Relaxed structures from a DFT study of the Rh adatom on Al-terminated CsCl-type RhAl(111)

They can include metastable forms and reference structures, such as a clean host or a free molecule. Learned potentials proposed many of the starting structures, and made any amorphous part.

A slab (Al54Rh46), relaxed in r2SCAN with the first 45 atoms held:
100
Lattice="12.6369 0 0 6.3184 10.9439 0 0 0 24" pbc="T T F"
Al 0 0 6.5
Al 4.212 0 6.5
Al 8.425 0 6.5
Al 2.106 3.648 6.5
Al 6.318 3.648 6.5
Al 10.531 3.648 6.5
Al 4.212 7.296 6.5
Al 8.425 7.296 6.5
Al 12.637 7.296 6.5
Rh 2.106 1.216 7.36
Rh 6.318 1.216 7.36
Rh 10.531 1.216 7.36
Rh 4.212 4.864 7.36
Rh 8.425 4.864 7.36
Rh 12.637 4.864 7.36
Rh 6.318 8.512 7.36
Rh 10.531 8.512 7.36
Rh 14.743 8.512 7.36
Al 4.212 2.432 8.22
Al 8.425 2.432 8.22
Al 12.637 2.432 8.22
Al 6.318 6.08 8.22
Al 10.531 6.08 8.22
Al 14.743 6.08 8.22
Al 8.425 9.728 8.22
Al 12.637 9.728 8.22
Al 16.849 9.728 8.22
Rh 0 0 9.079
Rh 4.212 0 9.079
Rh 8.425 0 9.079
Rh 2.106 3.648 9.079
Rh 6.318 3.648 9.079
Rh 10.531 3.648 9.079
Rh 4.212 7.296 9.079
Rh 8.425 7.296 9.079
Rh 12.637 7.296 9.079
Al 2.106 1.216 9.939
Al 6.318 1.216 9.939
Al 10.531 1.216 9.939
Al 4.212 4.864 9.939
Al 8.425 4.864 9.939
Al 12.637 4.864 9.939
Al 6.318 8.512 9.939
Al 10.531 8.512 9.939
Al 14.743 8.512 9.939
Rh 4.212 2.432 10.784
Rh 8.428 2.432 10.796
Rh 12.634 2.432 10.796
Rh 6.32 6.083 10.796
Rh 10.531 6.08 10.81
Rh 14.741 6.083 10.796
Rh 8.423 9.725 10.796
Rh 12.639 9.725 10.796
Rh 16.849 9.728 10.797
Al 10.531 3.646 11.664
Al 6.323 3.65 11.671
Al 14.739 3.65 11.671
Al 8.423 7.297 11.664
Al 12.638 7.297 11.664
Al 16.849 7.3 11.662
Al 10.531 10.939 11.671
Al 14.747 10.942 11.662
Al 18.951 10.942 11.662
Rh 2.097 1.211 12.465
Rh 6.328 1.211 12.465
Rh 10.531 1.213 12.463
Rh 4.212 4.875 12.465
Rh 8.424 4.864 12.466
Rh 12.638 4.864 12.466
Rh 6.316 8.513 12.463
Rh 10.531 8.513 12.466
Rh 14.745 8.513 12.463
Al 4.212 2.432 13.336
Al 8.416 2.43 13.489
Al 12.645 2.43 13.489
Al 6.312 6.074 13.489
Al 10.531 6.08 13.506
Al 14.749 6.074 13.489
Al 8.427 9.736 13.489
Al 12.635 9.736 13.489
Al 16.849 9.728 13.499
Rh 0.008 0.005 14.161
Rh 8.416 0.005 14.161
Rh 10.531 3.641 14.16
Rh 6.354 3.668 14.175
Rh 14.707 3.668 14.175
Rh 4.212 7.287 14.161
Rh 8.418 7.299 14.16
Rh 12.643 7.299 14.16
Rh 10.531 10.903 14.175
Al 10.531 1.203 15.003
Al 8.43 4.867 15.008
Al 12.632 4.867 15.008
Al 6.307 8.518 15.002
Al 10.531 8.505 15.008
Al 14.754 8.518 15.002
Al 2.119 1.224 15.089
Al 6.305 1.224 15.089
Al 4.212 4.849 15.089
Rh 4.212 2.432 15.695

A slab (Al54Rh46), relaxed in r2SCAN with the first 45 atoms held:
100
Lattice="12.6369 0 0 6.3184 10.9439 0 0 0 24" pbc="T T F"
Al 0 0 6.5
Al 4.212 0 6.5
Al 8.425 0 6.5
Al 2.106 3.648 6.5
Al 6.318 3.648 6.5
Al 10.531 3.648 6.5
Al 4.212 7.296 6.5
Al 8.425 7.296 6.5
Al 12.637 7.296 6.5
Rh 2.106 1.216 7.36
Rh 6.318 1.216 7.36
Rh 10.531 1.216 7.36
Rh 4.212 4.864 7.36
Rh 8.425 4.864 7.36
Rh 12.637 4.864 7.36
Rh 6.318 8.512 7.36
Rh 10.531 8.512 7.36
Rh 14.743 8.512 7.36
Al 4.212 2.432 8.22
Al 8.425 2.432 8.22
Al 12.637 2.432 8.22
Al 6.318 6.08 8.22
Al 10.531 6.08 8.22
Al 14.743 6.08 8.22
Al 8.425 9.728 8.22
Al 12.637 9.728 8.22
Al 16.849 9.728 8.22
Rh 0 0 9.079
Rh 4.212 0 9.079
Rh 8.425 0 9.079
Rh 2.106 3.648 9.079
Rh 6.318 3.648 9.079
Rh 10.531 3.648 9.079
Rh 4.212 7.296 9.079
Rh 8.425 7.296 9.079
Rh 12.637 7.296 9.079
Al 2.106 1.216 9.939
Al 6.318 1.216 9.939
Al 10.531 1.216 9.939
Al 4.212 4.864 9.939
Al 8.425 4.864 9.939
Al 12.637 4.864 9.939
Al 6.318 8.512 9.939
Al 10.531 8.512 9.939
Al 14.743 8.512 9.939
Rh 4.221 2.44 10.799
Rh 8.416 2.44 10.799
Rh 12.637 2.43 10.794
Rh 6.318 6.063 10.792
Rh 10.531 6.078 10.797
Rh 14.742 6.077 10.797
Rh 8.42 9.733 10.796
Rh 12.637 9.727 10.792
Rh 16.854 9.733 10.796
Al 12.637 0.004 11.719
Al 6.318 3.653 11.668
Al 10.533 3.656 11.662
Al 14.74 3.656 11.662
Al 8.43 7.291 11.665
Al 12.637 7.296 11.667
Al 16.844 7.291 11.665
Al 10.531 10.938 11.659
Al 14.743 10.938 11.659
Rh 6.318 8.506 12.449
Rh 2.095 1.222 12.471
Rh 6.318 1.213 12.463
Rh 10.542 1.222 12.471
Rh 4.2 4.868 12.476
Rh 8.437 4.868 12.476
Rh 12.637 4.871 12.464
Rh 10.53 8.504 12.467
Rh 14.743 8.504 12.467
Al 12.637 2.387 13.425
Al 8.356 9.766 13.375
Al 16.918 9.766 13.375
Al 4.226 2.436 13.473
Al 8.411 2.436 13.473
Al 6.318 6.087 13.488
Al 10.528 6.084 13.513
Al 14.746 6.084 13.513
Al 12.637 9.711 13.469
Rh 4.255 0.005 14.152
Rh 8.381 0.005 14.152
Rh 2.079 3.602 14.167
Rh 10.557 3.602 14.167
Rh 6.318 3.66 14.168
Rh 4.235 7.282 14.17
Rh 8.402 7.282 14.17
Rh 12.637 7.307 14.173
Al 6.318 1.221 15.002
Al 4.188 4.856 15.003
Al 8.448 4.856 15.003
Al 12.637 4.878 14.988
Al 2.275 1.215 15.079
Al 10.362 1.216 15.079
Al 10.511 8.516 15.058
Al 14.763 8.516 15.057
Al 6.318 8.573 15.086
Rh 8.45 9.757 15.727
Rh 16.823 9.757 15.727
